Relaxed crystal structures

La4S2Br3 (P-3m1), relaxed in vdW-DF3-opt2:
{"group": "P-3m1", "cell": {"a": 4.171, "c": 16.926}, "sites": [["La", "2c", 0, 0, 0.3001], ["La", "2d", "1/3", "2/3", 0.1173], ["S", "2d", "1/3", "2/3", 0.791], ["Br", "1a", 0, 0, 0], ["Br", "2d", "1/3", "2/3", 0.4118]]}

Nb4C3S2 (P-3m1), relaxed in vdW-DF3-opt2:
{"group": "P-3m1", "cell": {"a": 3.195, "c": 13.77}, "sites": [["C", "1a", 0, 0, 0], ["Nb", "2d", "1/3", "2/3", 0.0964], ["C", "2d", "1/3", "2/3", 0.8148], ["Nb", "2c", 0, 0, 0.2765], ["S", "2d", "1/3", "2/3", 0.6035]]}

Mg3B4F2 (P-3m1), relaxed in vdW-DF3-opt2:
{"group": "P-3m1", "cell": {"a": 3.057, "c": 11.543}, "sites": [["Mg", "1a", 0, 0, 0], ["B", "2d", "1/3", "2/3", 0.151], ["B", "2d", "1/3", "2/3", 0.8469], ["Mg", "2c", 0, 0, 0.3068], ["F", "2d", "1/3", "2/3", 0.3931]]}

Mg3B4H2 (P-3m1), relaxed in vdW-DF3-opt2:
{"group": "P-3m1", "cell": {"a": 3.049, "c": 11.244}, "sites": [["Mg", "1a", 0, 0, 0], ["B", "2d", "1/3", "2/3", 0.1552], ["B", "2d", "1/3", "2/3", 0.8428], ["Mg", "2c", 0, 0, 0.316], ["H", "2d", "1/3", "2/3", 0.4023]]}

Nb4C3Cl2 (P-3m1), relaxed in vdW-DF3-opt2:
{"group": "P-3m1", "cell": {"a": 3.161, "c": 14.384}, "sites": [["C", "1a", 0, 0, 0], ["Nb", "2d", "1/3", "2/3", 0.0898], ["C", "2d", "1/3", "2/3", 0.8181], ["Nb", "2c", 0, 0, 0.2652], ["Cl", "2d", "1/3", "2/3", 0.6076]]}

Ti4N3Cl2 (P-3m1), relaxed in vdW-DF3-opt2:
{"group": "P-3m1", "cell": {"a": 3.086, "c": 13.435}, "sites": [["N", "1a", 0, 0, 0], ["Ti", "2d", "1/3", "2/3", 0.0919], ["N", "2d", "1/3", "2/3", 0.8219], ["Ti", "2c", 0, 0, 0.2574], ["Cl", "2d", "1/3", "2/3", 0.3846]]}

Nb4C2NCl2 (P-3m1), relaxed in vdW-DF3-opt2:
{"group": "P-3m1", "cell": {"a": 3.156, "c": 14.369}, "sites": [["N", "1a", 0, 0, 0], ["Nb", "2d", "1/3", "2/3", 0.0908], ["C", "2d", "1/3", "2/3", 0.8192], ["Nb", "2c", 0, 0, 0.2624], ["Cl", "2d", "1/3", "2/3", 0.6085]]}

Nb4C3Cl2 (P-3m1), relaxed in vdW-DF3-opt2:
{"group": "P-3m1", "cell": {"a": 3.198, "c": 14.179}, "sites": [["C", "1a", 0, 0, 0], ["Nb", "2d", "1/3", "2/3", 0.094], ["C", "2d", "1/3", "2/3", 0.8184], ["Nb", "2c", 0, 0, 0.2623], ["Cl", "2d", "1/3", "2/3", 0.3923]]}

Nb4C3Br2 (P-3m1), relaxed in vdW-DF3-opt2:
{"group": "P-3m1", "cell": {"a": 3.202, "c": 14.852}, "sites": [["C", "1a", 0, 0, 0], ["Nb", "2d", "1/3", "2/3", 0.087], ["C", "2d", "1/3", "2/3", 0.8251], ["Nb", "2c", 0, 0, 0.254], ["Br", "2d", "1/3", "2/3", 0.6119]]}

Nb4CN2S2 (P-3m1), relaxed in vdW-DF3-opt2:
{"group": "P-3m1", "cell": {"a": 3.144, "c": 14.025}, "sites": [["C", "1a", 0, 0, 0], ["Nb", "2d", "1/3", "2/3", 0.088], ["N", "2d", "1/3", "2/3", 0.8171], ["Nb", "2c", 0, 0, 0.2763], ["S", "2d", "1/3", "2/3", 0.6067]]}

Nb4C3Cl2 (P-3m1), relaxed in r2SCAN+rVV10:
{"group": "P-3m1", "cell": {"a": 3.208, "c": 14.186}, "sites": [["C", "1a", 0, 0, 0], ["Nb", "2d", "1/3", "2/3", 0.0942], ["C", "2d", "1/3", "2/3", 0.8181], ["Nb", "2c", 0, 0, 0.2616], ["Cl", "2d", "1/3", "2/3", 0.3912]]}

Zr2Nb2C3Cl2 (P-3m1), relaxed in r2SCAN+rVV10:
{"group": "P-3m1", "cell": {"a": 3.285, "c": 14.251}, "sites": [["C", "1a", 0, 0, 0], ["Nb", "2d", "1/3", "2/3", 0.0901], ["C", "2d", "1/3", "2/3", 0.8223], ["Zr", "2c", 0, 0, 0.2638], ["Cl", "2d", "1/3", "2/3", 0.3929]]}

Ti2Nb2C3Cl2 (P-3m1), relaxed in vdW-DF3-opt2:
{"group": "P-3m1", "cell": {"a": 3.169, "c": 13.84}, "sites": [["C", "1a", 0, 0, 0], ["Nb", "2d", "1/3", "2/3", 0.0955], ["C", "2d", "1/3", "2/3", 0.8112], ["Ti", "2c", 0, 0, 0.2669], ["Cl", "2d", "1/3", "2/3", 0.3888]]}

Hf2Ti2N3Cl2 (P-3m1), relaxed in LDA:
{"group": "P-3m1", "cell": {"a": 3.159, "c": 13.526}, "sites": [["N", "1a", 0, 0, 0], ["Hf", "2d", "1/3", "2/3", 0.0984], ["N", "2d", "1/3", "2/3", 0.81], ["Ti", "2c", 0, 0, 0.2661], ["Cl", "2d", "1/3", "2/3", 0.3871]]}

Ti2Ta2C3Cl2 (P-3m1), relaxed in LDA:
{"group": "P-3m1", "cell": {"a": 3.125, "c": 13.688}, "sites": [["C", "1a", 0, 0, 0], ["Ta", "2d", "1/3", "2/3", 0.0957], ["C", "2d", "1/3", "2/3", 0.8127], ["Ti", "2c", 0, 0, 0.267], ["Cl", "2d", "1/3", "2/3", 0.388]]}

Ti2Nb2C3Br2 (P-3m1), relaxed in vdW-DF3-opt2:
{"group": "P-3m1", "cell": {"a": 3.217, "c": 14.267}, "sites": [["C", "1a", 0, 0, 0], ["Nb", "2d", "1/3", "2/3", 0.0911], ["C", "2d", "1/3", "2/3", 0.8189], ["Ti", "2c", 0, 0, 0.2549], ["Br", "2d", "1/3", "2/3", 0.3846]]}

Ti2Nb2C3Cl2 (R-3m), relaxed in vdW-DF3-opt2:
{"group": "R-3m", "cell": {"a": 3.17, "c": 41.394}, "sites": [["C", "3a", 0, 0, 0], ["Nb", "6c", 0, 0, 0.3015], ["C", "6c", 0, 0, 0.3964], ["Ti", "6c", 0, 0, 0.0891], ["Cl", "6c", 0, 0, 0.2035]]}

Ti2Nb2C3Cl2 (R3m), relaxed in vdW-DF3-opt2:
{"group": "R3m", "cell": {"a": 3.157, "c": 42.032}, "sites": [["C", "3a", 0, 0, 0], ["Nb", "3a", 0, 0, 0.7009], ["Nb", "3a", 0, 0, 0.6325], ["C", "3a", 0, 0, 0.3977], ["C", "3a", 0, 0, 0.269], ["Ti", "3a", 0, 0, 0.0902], ["Ti", "3a", 0, 0, 0.9099], ["Cl", "3a", 0, 0, 0.7969], ["Cl", "3a", 0, 0, 0.5364]]}
